Relaxed structures from a DFT study of the etch step (*Ge)2GeF2 + H2O(g) → (*Ge)GeF2(OH) + *GeH (H2O breaking the Ge-Ge back bond; once the site has reacted with 1 HF) on Ge(100)-(2×1), with one H on each dimer atom

They can include metastable forms, forms that only their symmetry keeps from distorting, and reference structures, such as a clean host or a free molecule. Many lattices were held, and may come from another functional. Learned potentials proposed many of the starting structures, and made any amorphous part.

A slab (2 F, 56 Ge, 26 H and 1 O atoms), relaxed in r2SCAN+rVV10 with the first 32 atoms held:
85
Lattice="11.3135 0 0 0 11.3135 0 0 0 25" pbc="T T F"
H 3.677 0.849 6.007
H 9.331 0.846 6
H 4.808 1.98 6.007
H 10.467 1.982 6
H 0.846 3.674 6
H 6.505 3.677 6.007
H 1.982 4.811 6
H 7.637 4.808 6.007
H 3.674 6.503 6
H 9.334 6.505 6.007
H 4.811 7.639 6
H 10.465 7.637 6.007
H 0.849 9.334 6.007
H 6.503 9.331 6
H 1.98 10.465 6.007
H 7.639 10.467 6
Ge 2.828 0 6.937
Ge 8.485 0 6.937
Ge 0 2.828 6.937
Ge 5.657 2.828 6.937
Ge 2.828 5.657 6.937
Ge 8.485 5.657 6.937
Ge 0 8.485 6.937
Ge 5.657 8.485 6.937
Ge 1.414 1.414 8.352
Ge 7.071 1.414 8.352
Ge 4.243 4.243 8.352
Ge 9.899 4.243 8.352
Ge 1.414 7.071 8.352
Ge 7.071 7.071 8.352
Ge 4.243 9.899 8.352
Ge 9.899 9.899 8.352
Ge 5.67 -0.001 9.76
Ge 11.293 0.02 9.762
Ge 2.824 2.847 9.767
Ge 8.515 2.798 9.765
Ge 0.01 5.64 9.758
Ge 5.629 5.682 9.762
Ge 2.851 8.46 9.764
Ge 8.469 8.488 9.764
Ge 4.269 1.44 11.138
Ge 7.068 4.24 11.085
Ge 9.889 7.049 11.128
Ge 1.415 9.897 11.094
Ge 1.415 4.246 11.222
Ge 7.069 9.903 11.211
Ge 9.909 1.412 11.27
Ge 4.235 7.063 11.27
Ge 2.834 0.002 12.461
Ge 5.699 2.87 12.529
Ge 8.47 5.601 12.501
Ge 0.004 8.476 12.469
Ge 0.034 2.85 12.7
Ge 2.781 5.656 12.716
Ge 5.652 8.526 12.682
Ge 8.471 11.283 12.687
Ge 1.499 1.339 14.012
Ge 7.025 1.452 14.022
Ge 4.224 4.135 14.033
Ge 9.86 4.295 14.037
Ge 7.208 7.093 13.963
Ge 9.978 9.825 14.005
Ge 4.153 9.973 14.021
Ge 1.318 7.152 14.051
Ge 5.62 5.751 15.218
Ge 5.147 0.503 15.283
Ge 3.361 2.249 15.321
Ge 10.781 6.178 15.315
Ge 9.046 7.971 15.3
Ge 2.285 9.028 15.29
Ge 0.522 10.795 15.262
Ge 8.569 2.74 15.4
F 4.513 7.023 15.824
H 9.583 1.729 15.982
H 7.867 3.437 16.573
H 3.141 6.127 16.617
H 5.526 0.117 16.73
O 2.505 5.399 16.699
H 8.6 8.355 16.727
H 0.132 11.181 16.708
H 2.983 2.59 16.777
F 6.161 5.177 16.785
H 11.097 5.817 16.776
H 2.625 8.7 16.758
H 2.772 4.927 17.494

A slab (2 F, 56 Ge, 26 H and 1 O atoms), relaxed in r2SCAN+rVV10 with the first 32 atoms held:
85
Lattice="11.3135 0 0 0 11.3135 0 0 0 25" pbc="T T F"
H 3.677 0.849 6.007
H 9.331 0.846 6
H 4.808 1.98 6.007
H 10.467 1.982 6
H 0.846 3.674 6
H 6.505 3.677 6.007
H 1.982 4.811 6
H 7.637 4.808 6.007
H 3.674 6.503 6
H 9.334 6.505 6.007
H 4.811 7.639 6
H 10.465 7.637 6.007
H 0.849 9.334 6.007
H 6.503 9.331 6
H 1.98 10.465 6.007
H 7.639 10.467 6
Ge 2.828 0 6.937
Ge 8.485 0 6.937
Ge 0 2.828 6.937
Ge 5.657 2.828 6.937
Ge 2.828 5.657 6.937
Ge 8.485 5.657 6.937
Ge 0 8.485 6.937
Ge 5.657 8.485 6.937
Ge 1.414 1.414 8.352
Ge 7.071 1.414 8.352
Ge 4.243 4.243 8.352
Ge 9.899 4.243 8.352
Ge 1.414 7.071 8.352
Ge 7.071 7.071 8.352
Ge 4.243 9.899 8.352
Ge 9.899 9.899 8.352
Ge 5.675 11.3 9.741
Ge 11.294 0.022 9.761
Ge 8.52 2.804 9.764
Ge 2.815 2.852 9.764
Ge 11.309 5.645 9.783
Ge 5.635 5.683 9.763
Ge 2.855 8.462 9.762
Ge 8.468 8.485 9.769
Ge 4.25 1.401 11.093
Ge 7.056 4.225 11.087
Ge 1.411 9.89 11.087
Ge 1.434 4.268 11.244
Ge 9.84 7.034 11.174
Ge 7.081 9.92 11.205
Ge 9.918 1.423 11.268
Ge 4.252 7.079 11.266
Ge 2.822 0.001 12.457
Ge 5.688 2.796 12.459
Ge 0.007 8.468 12.458
Ge 8.403 5.573 12.578
Ge 0.036 2.863 12.706
Ge 2.838 5.668 12.73
Ge 5.652 8.566 12.673
Ge 8.486 11.295 12.686
Ge 1.522 1.371 14.012
Ge 7.023 1.45 14.009
Ge 4.293 4.096 13.955
Ge 1.347 7.159 14.034
Ge 7.181 7.173 14.01
Ge 10.02 9.857 13.984
Ge 4.161 10.002 14.026
Ge 9.855 4.288 14.069
H 5.411 4.811 14.749
Ge 5.155 0.517 15.297
Ge 3.39 2.287 15.302
Ge 10.796 6.199 15.297
Ge 9.09 8.029 15.289
Ge 2.282 9.055 15.273
Ge 0.538 10.837 15.257
Ge 8.461 2.818 15.422
Ge 5.783 6.723 15.96
O 4.047 6.347 16.075
H 9.385 1.865 16.212
H 7.628 3.636 16.42
H 5.535 0.126 16.739
H 2.999 2.709 16.733
H 3.655 6.954 16.72
F 5.775 8.312 16.727
H 8.671 8.396 16.726
H 0.139 11.196 16.706
H 11.171 5.835 16.751
H 2.623 8.732 16.75
F 6.566 5.751 17.179

A slab (2 F, 56 Ge, 26 H and 1 O atoms), relaxed in r2SCAN+rVV10 with the first 32 atoms held:
85
Lattice="11.3135 0 0 0 11.3135 0 0 0 25" pbc="T T F"
H 3.677 0.849 6.007
H 9.331 0.846 6
H 4.808 1.98 6.007
H 10.467 1.982 6
H 0.846 3.674 6
H 6.505 3.677 6.007
H 1.982 4.811 6
H 7.637 4.808 6.007
H 3.674 6.503 6
H 9.334 6.505 6.007
H 4.811 7.639 6
H 10.465 7.637 6.007
H 0.849 9.334 6.007
H 6.503 9.331 6
H 1.98 10.465 6.007
H 7.639 10.467 6
Ge 2.828 0 6.937
Ge 8.485 0 6.937
Ge 0 2.828 6.937
Ge 5.657 2.828 6.937
Ge 2.828 5.657 6.937
Ge 8.485 5.657 6.937
Ge 0 8.485 6.937
Ge 5.657 8.485 6.937
Ge 1.414 1.414 8.352
Ge 7.071 1.414 8.352
Ge 4.243 4.243 8.352
Ge 9.899 4.243 8.352
Ge 1.414 7.071 8.352
Ge 7.071 7.071 8.352
Ge 4.243 9.899 8.352
Ge 9.899 9.899 8.352
Ge 5.669 -0.001 9.761
Ge 11.292 0.022 9.763
Ge 2.825 2.847 9.767
Ge 8.515 2.798 9.766
Ge 0.011 5.639 9.759
Ge 5.628 5.683 9.763
Ge 2.851 8.461 9.765
Ge 8.47 8.486 9.763
Ge 4.269 1.441 11.14
Ge 7.067 4.242 11.084
Ge 9.889 7.049 11.129
Ge 1.415 9.899 11.093
Ge 1.416 4.246 11.224
Ge 7.069 9.901 11.21
Ge 9.908 1.412 11.272
Ge 4.236 7.065 11.272
Ge 2.833 0.003 12.462
Ge 5.697 2.874 12.529
Ge 8.468 5.603 12.502
Ge 0.003 8.48 12.467
Ge 0.032 2.851 12.702
Ge 2.781 5.658 12.717
Ge 5.653 8.525 12.685
Ge 8.468 11.284 12.687
Ge 1.498 1.341 14.014
Ge 7.022 1.454 14.019
Ge 4.227 4.138 14.038
Ge 9.858 4.299 14.037
Ge 7.209 7.093 13.968
Ge 1.319 7.156 14.047
Ge 9.978 9.829 14.003
Ge 4.152 9.974 14.021
Ge 5.623 5.752 15.226
Ge 5.147 0.503 15.282
Ge 3.363 2.249 15.321
Ge 10.781 6.183 15.313
Ge 9.046 7.978 15.301
Ge 2.283 9.032 15.29
Ge 0.519 10.798 15.263
Ge 8.566 2.74 15.398
F 4.513 7.024 15.83
H 9.582 1.728 15.976
H 7.863 3.433 16.574
H 3.146 6.105 16.606
H 5.525 0.123 16.731
O 2.51 5.374 16.651
H 8.602 8.362 16.728
H 0.127 11.182 16.709
H 2.991 2.582 16.781
F 6.157 5.178 16.796
H 11.098 5.823 16.774
H 2.624 8.705 16.758
H 2.741 4.895 17.453

A slab (2 F, 56 Ge, 26 H and 1 O atoms), relaxed in r2SCAN+rVV10 with the first 32 atoms held:
85
Lattice="11.3135 0 0 0 11.3135 0 0 0 25" pbc="T T F"
H 3.677 0.849 6.007
H 9.331 0.846 6
H 4.808 1.98 6.007
H 10.467 1.982 6
H 0.846 3.674 6
H 6.505 3.677 6.007
H 1.982 4.811 6
H 7.637 4.808 6.007
H 3.674 6.503 6
H 9.334 6.505 6.007
H 4.811 7.639 6
H 10.465 7.637 6.007
H 0.849 9.334 6.007
H 6.503 9.331 6
H 1.98 10.465 6.007
H 7.639 10.467 6
Ge 2.828 0 6.937
Ge 8.485 0 6.937
Ge 0 2.828 6.937
Ge 5.657 2.828 6.937
Ge 2.828 5.657 6.937
Ge 8.485 5.657 6.937
Ge 0 8.485 6.937
Ge 5.657 8.485 6.937
Ge 1.414 1.414 8.352
Ge 7.071 1.414 8.352
Ge 4.243 4.243 8.352
Ge 9.899 4.243 8.352
Ge 1.414 7.071 8.352
Ge 7.071 7.071 8.352
Ge 4.243 9.899 8.352
Ge 9.899 9.899 8.352
Ge 11.292 0.022 9.763
Ge 2.828 2.844 9.767
Ge 8.515 2.798 9.765
Ge 0.01 5.639 9.758
Ge 5.628 5.683 9.763
Ge 2.849 8.463 9.764
Ge 8.473 8.484 9.764
Ge 5.672 11.31 9.759
Ge 4.27 1.435 11.139
Ge 7.068 4.242 11.084
Ge 9.891 7.046 11.132
Ge 1.413 9.898 11.095
Ge 1.414 4.243 11.219
Ge 7.072 9.901 11.208
Ge 9.909 1.414 11.272
Ge 4.234 7.067 11.267
Ge 2.833 0.002 12.463
Ge 5.7 2.87 12.525
Ge 8.468 5.6 12.505
Ge 0.004 8.477 12.47
Ge 0.033 2.852 12.703
Ge 2.775 5.66 12.706
Ge 5.653 8.527 12.68
Ge 8.469 11.285 12.686
Ge 1.5 1.34 14.015
Ge 7.024 1.454 14.022
Ge 4.22 4.141 14.017
Ge 9.859 4.297 14.042
Ge 7.202 7.094 13.963
Ge 9.978 9.829 14.003
Ge 4.154 9.973 14.021
Ge 1.318 7.151 14.052
Ge 5.631 5.732 15.214
Ge 5.148 0.504 15.281
Ge 3.365 2.255 15.314
Ge 10.774 6.187 15.315
Ge 9.039 7.978 15.296
Ge 2.289 9.024 15.292
Ge 0.526 10.792 15.263
Ge 8.605 2.702 15.395
H 9.644 1.659 15.872
F 4.555 6.973 15.925
H 7.964 3.333 16.637
H 3.144 6.078 16.647
H 5.526 0.119 16.73
F 6.241 5.075 16.722
O 2.459 5.391 16.682
H 8.598 8.361 16.726
H 0.136 11.175 16.71
H 2.997 2.601 16.774
H 11.081 5.833 16.778
H 2.632 8.697 16.759
H 2.737 4.799 17.387

A slab (2 F, 56 Ge, 26 H and 1 O atoms), relaxed in r2SCAN+rVV10 with the first 32 atoms held:
85
Lattice="11.3135 0 0 0 11.3135 0 0 0 25" pbc="T T F"
H 3.677 0.849 6.007
H 9.331 0.846 6
H 4.808 1.98 6.007
H 10.467 1.982 6
H 0.846 3.674 6
H 6.505 3.677 6.007
H 1.982 4.811 6
H 7.637 4.808 6.007
H 3.674 6.503 6
H 9.334 6.505 6.007
H 4.811 7.639 6
H 10.465 7.637 6.007
H 0.849 9.334 6.007
H 6.503 9.331 6
H 1.98 10.465 6.007
H 7.639 10.467 6
Ge 2.828 0 6.937
Ge 8.485 0 6.937
Ge 0 2.828 6.937
Ge 5.657 2.828 6.937
Ge 2.828 5.657 6.937
Ge 8.485 5.657 6.937
Ge 0 8.485 6.937
Ge 5.657 8.485 6.937
Ge 1.414 1.414 8.352
Ge 7.071 1.414 8.352
Ge 4.243 4.243 8.352
Ge 9.899 4.243 8.352
Ge 1.414 7.071 8.352
Ge 7.071 7.071 8.352
Ge 4.243 9.899 8.352
Ge 9.899 9.899 8.352
Ge 0.016 5.638 9.742
Ge 5.668 0.004 9.784
Ge 11.291 0.021 9.761
Ge 2.833 2.843 9.769
Ge 8.51 2.794 9.764
Ge 5.632 5.679 9.763
Ge 2.854 8.457 9.76
Ge 8.462 8.499 9.765
Ge 7.089 4.259 11.087
Ge 9.913 7.063 11.094
Ge 1.426 9.903 11.083
Ge 4.283 1.473 11.177
Ge 1.399 4.232 11.205
Ge 7.048 9.882 11.244
Ge 9.891 1.399 11.268
Ge 4.239 7.064 11.266
Ge 8.519 5.626 12.462
Ge 0.003 8.492 12.453
Ge 2.846 11.305 12.458
Ge 5.744 2.912 12.581
Ge 0.021 2.831 12.686
Ge 2.754 5.662 12.675
Ge 5.649 8.479 12.73
Ge 8.453 11.281 12.706
Ge 1.455 1.291 13.982
Ge 4.144 4.131 14.014
Ge 9.868 4.294 14.012
Ge 7.223 7.028 13.955
Ge 1.315 7.154 14.024
Ge 9.949 9.796 14.007
Ge 4.158 9.97 14.034
Ge 7.031 1.462 14.074
H 6.512 5.912 14.757
Ge 5.114 0.522 15.296
Ge 3.281 2.223 15.284
Ge 10.796 6.166 15.298
Ge 9.031 7.934 15.298
Ge 2.263 9.032 15.272
Ge 0.48 10.775 15.26
Ge 8.526 2.833 15.425
Ge 4.624 5.509 15.968
O 4.955 7.255 16.071
H 9.503 1.886 16.156
H 7.742 3.636 16.474
H 2.916 2.637 16.722
H 11.186 5.789 16.741
H 4.349 7.632 16.725
H 8.612 8.323 16.729
H 2.586 8.69 16.748
H 0.116 11.176 16.707
H 5.463 0.151 16.755
F 3.066 5.481 16.792
F 5.654 4.748 17.153

A slab (2 F, 56 Ge, 26 H and 1 O atoms), relaxed in r2SCAN+rVV10 with the first 32 atoms held:
85
Lattice="11.3135 0 0 0 11.3135 0 0 0 25" pbc="T T F"
H 3.677 0.849 6.007
H 9.331 0.846 6
H 4.808 1.98 6.007
H 10.467 1.982 6
H 0.846 3.674 6
H 6.505 3.677 6.007
H 1.982 4.811 6
H 7.637 4.808 6.007
H 3.674 6.503 6
H 9.334 6.505 6.007
H 4.811 7.639 6
H 10.465 7.637 6.007
H 0.849 9.334 6.007
H 6.503 9.331 6
H 1.98 10.465 6.007
H 7.639 10.467 6
Ge 2.828 0 6.937
Ge 8.485 0 6.937
Ge 0 2.828 6.937
Ge 5.657 2.828 6.937
Ge 2.828 5.657 6.937
Ge 8.485 5.657 6.937
Ge 0 8.485 6.937
Ge 5.657 8.485 6.937
Ge 1.414 1.414 8.352
Ge 7.071 1.414 8.352
Ge 4.243 4.243 8.352
Ge 9.899 4.243 8.352
Ge 1.414 7.071 8.352
Ge 7.071 7.071 8.352
Ge 4.243 9.899 8.352
Ge 9.899 9.899 8.352
Ge 5.675 11.298 9.742
Ge 11.294 0.022 9.762
Ge 8.52 2.804 9.763
Ge 2.814 2.851 9.764
Ge 11.308 5.646 9.782
Ge 5.635 5.683 9.763
Ge 2.859 8.459 9.76
Ge 8.47 8.483 9.77
Ge 4.246 1.397 11.092
Ge 7.054 4.222 11.087
Ge 1.413 9.887 11.083
Ge 1.431 4.266 11.242
Ge 9.84 7.031 11.177
Ge 7.085 9.919 11.208
Ge 9.916 1.424 11.267
Ge 4.258 7.08 11.269
Ge 5.684 2.791 12.456
Ge 0.011 8.467 12.456
Ge 2.823 11.307 12.457
Ge 8.408 5.562 12.581
Ge 0.035 2.859 12.705
Ge 2.838 5.665 12.722
Ge 5.659 8.566 12.684
Ge 8.488 11.297 12.69
Ge 4.292 4.096 13.945
Ge 1.519 1.364 14.007
Ge 7.016 1.449 14.012
Ge 1.352 7.158 14.029
Ge 7.206 7.175 14.015
Ge 10.037 9.865 13.981
Ge 4.158 9.997 14.034
Ge 9.858 4.28 14.075
H 5.395 4.808 14.75
Ge 5.141 0.526 15.297
Ge 3.379 2.294 15.29
Ge 10.806 6.195 15.291
Ge 9.116 8.035 15.282
Ge 2.291 9.036 15.291
Ge 0.553 10.828 15.262
Ge 8.456 2.815 15.426
F 4.065 6.55 15.865
Ge 5.809 6.787 15.973
H 9.374 1.857 16.217
H 7.627 3.635 16.428
H 5.516 0.149 16.746
H 2.989 2.714 16.723
H 8.701 8.394 16.722
H 0.133 11.201 16.702
H 11.173 5.844 16.75
O 5.869 8.349 16.817
H 2.626 8.709 16.762
F 6.227 5.581 17.162
H 5.157 8.419 17.464

A slab (2 F, 56 Ge, 26 H and 1 O atoms), relaxed in r2SCAN+rVV10 with the first 32 atoms held:
85
Lattice="11.3135 0 0 0 11.3135 0 0 0 25" pbc="T T F"
H 3.677 0.849 6.007
H 9.331 0.846 6
H 4.808 1.98 6.007
H 10.467 1.982 6
H 0.846 3.674 6
H 6.505 3.677 6.007
H 1.982 4.811 6
H 7.637 4.808 6.007
H 3.674 6.503 6
H 9.334 6.505 6.007
H 4.811 7.639 6
H 10.465 7.637 6.007
H 0.849 9.334 6.007
H 6.503 9.331 6
H 1.98 10.465 6.007
H 7.639 10.467 6
Ge 2.828 0 6.937
Ge 8.485 0 6.937
Ge 0 2.828 6.937
Ge 5.657 2.828 6.937
Ge 2.828 5.657 6.937
Ge 8.485 5.657 6.937
Ge 0 8.485 6.937
Ge 5.657 8.485 6.937
Ge 1.414 1.414 8.352
Ge 7.071 1.414 8.352
Ge 4.243 4.243 8.352
Ge 9.899 4.243 8.352
Ge 1.414 7.071 8.352
Ge 7.071 7.071 8.352
Ge 4.243 9.899 8.352
Ge 9.899 9.899 8.352
Ge 0.014 5.639 9.744
Ge 5.669 0.003 9.782
Ge 11.292 0.019 9.761
Ge 2.829 2.845 9.769
Ge 8.509 2.796 9.762
Ge 5.629 5.682 9.763
Ge 2.855 8.455 9.761
Ge 8.463 8.499 9.764
Ge 7.091 4.262 11.085
Ge 9.914 7.067 11.096
Ge 1.425 9.9 11.083
Ge 4.278 1.47 11.171
Ge 1.398 4.234 11.209
Ge 7.046 9.878 11.244
Ge 9.892 1.401 11.263
Ge 4.236 7.06 11.272
Ge 8.515 5.633 12.462
Ge 0.01 8.488 12.458
Ge 2.844 11.305 12.456
Ge 5.744 2.908 12.567
Ge 0.021 2.826 12.688
Ge 2.751 5.662 12.685
Ge 5.645 8.479 12.736
Ge 8.462 11.276 12.699
Ge 1.449 1.28 13.985
Ge 4.148 4.118 14.009
Ge 9.876 4.31 14.006
Ge 7.224 7.032 13.962
Ge 1.325 7.165 14.039
Ge 9.962 9.801 14.005
Ge 4.144 9.964 14.035
Ge 7.017 1.445 14.053
H 6.524 5.944 14.807
Ge 5.11 0.511 15.291
Ge 3.281 2.212 15.274
Ge 10.801 6.176 15.303
Ge 9.038 7.944 15.292
Ge 2.281 9.023 15.314
Ge 0.491 10.764 15.269
Ge 8.476 2.868 15.386
F 4.65 7.254 15.739
Ge 4.504 5.514 15.976
H 9.37 2.007 16.304
H 7.617 3.74 16.334
F 2.874 5.538 16.616
H 5.475 0.154 16.749
H 2.929 2.638 16.714
H 11.171 5.791 16.749
H 8.614 8.333 16.724
H 0.096 11.194 16.7
H 2.607 8.69 16.779
H 6.293 4.735 17.2
O 5.447 5.149 17.416

A slab (2 F, 56 Ge, 26 H and 1 O atoms), relaxed in r2SCAN+rVV10 with the first 32 atoms held:
85
Lattice="11.3135 0 0 0 11.3135 0 0 0 25" pbc="T T F"
H 3.677 0.848 6.007
H 9.331 0.846 6
H 4.808 1.98 6.007
H 10.467 1.982 6
H 0.846 3.674 6
H 6.505 3.677 6.007
H 1.982 4.811 6
H 7.637 4.808 6.007
H 3.674 6.503 6
H 9.334 6.505 6.007
H 4.811 7.639 6
H 10.465 7.637 6.007
H 0.848 9.334 6.007
H 6.503 9.331 6
H 1.98 10.465 6.007
H 7.639 10.467 6
Ge 2.828 0 6.937
Ge 8.485 0 6.937
Ge 0 2.828 6.937
Ge 5.657 2.828 6.937
Ge 2.828 5.657 6.937
Ge 8.485 5.657 6.937
Ge 0 8.485 6.937
Ge 5.657 8.485 6.937
Ge 1.414 1.414 8.352
Ge 7.071 1.414 8.352
Ge 4.243 4.243 8.352
Ge 9.899 4.243 8.352
Ge 1.414 7.071 8.352
Ge 7.071 7.071 8.352
Ge 4.243 9.899 8.352
Ge 9.899 9.899 8.352
Ge 5.675 11.299 9.745
Ge 11.292 0.022 9.762
Ge 8.517 2.805 9.763
Ge 2.815 2.851 9.765
Ge 11.308 5.646 9.784
Ge 5.633 5.684 9.764
Ge 2.858 8.459 9.761
Ge 8.469 8.484 9.771
Ge 4.246 1.399 11.098
Ge 7.052 4.223 11.088
Ge 1.411 9.887 11.084
Ge 1.431 4.266 11.243
Ge 9.842 7.035 11.178
Ge 7.082 9.919 11.211
Ge 9.913 1.424 11.266
Ge 4.251 7.077 11.271
Ge 5.683 2.796 12.464
Ge 0.009 8.469 12.462
Ge 2.821 11.307 12.46
Ge 8.408 5.563 12.577
Ge 0.033 2.859 12.705
Ge 2.83 5.668 12.732
Ge 5.647 8.568 12.682
Ge 8.485 11.3 12.692
Ge 1.511 1.358 14.009
Ge 7.016 1.451 14.016
Ge 4.281 4.093 13.955
Ge 1.349 7.166 14.041
Ge 7.195 7.174 14.005
Ge 10.031 9.868 13.987
Ge 4.147 9.995 14.04
Ge 9.856 4.283 14.074
H 5.373 4.806 14.782
Ge 5.144 0.518 15.3
Ge 3.374 2.283 15.295
Ge 10.797 6.198 15.293
Ge 9.099 8.035 15.278
Ge 2.291 9.034 15.314
Ge 0.55 10.824 15.271
Ge 8.448 2.828 15.429
F 4.041 6.636 15.788
Ge 5.792 6.772 15.957
H 9.358 1.88 16.241
H 7.61 3.66 16.414
H 5.523 0.135 16.746
H 2.983 2.705 16.728
F 5.777 8.352 16.737
H 8.669 8.394 16.715
H 0.123 11.212 16.705
H 11.157 5.842 16.754
H 2.629 8.715 16.781
O 6.252 5.666 17.254
H 5.946 6.002 18.106
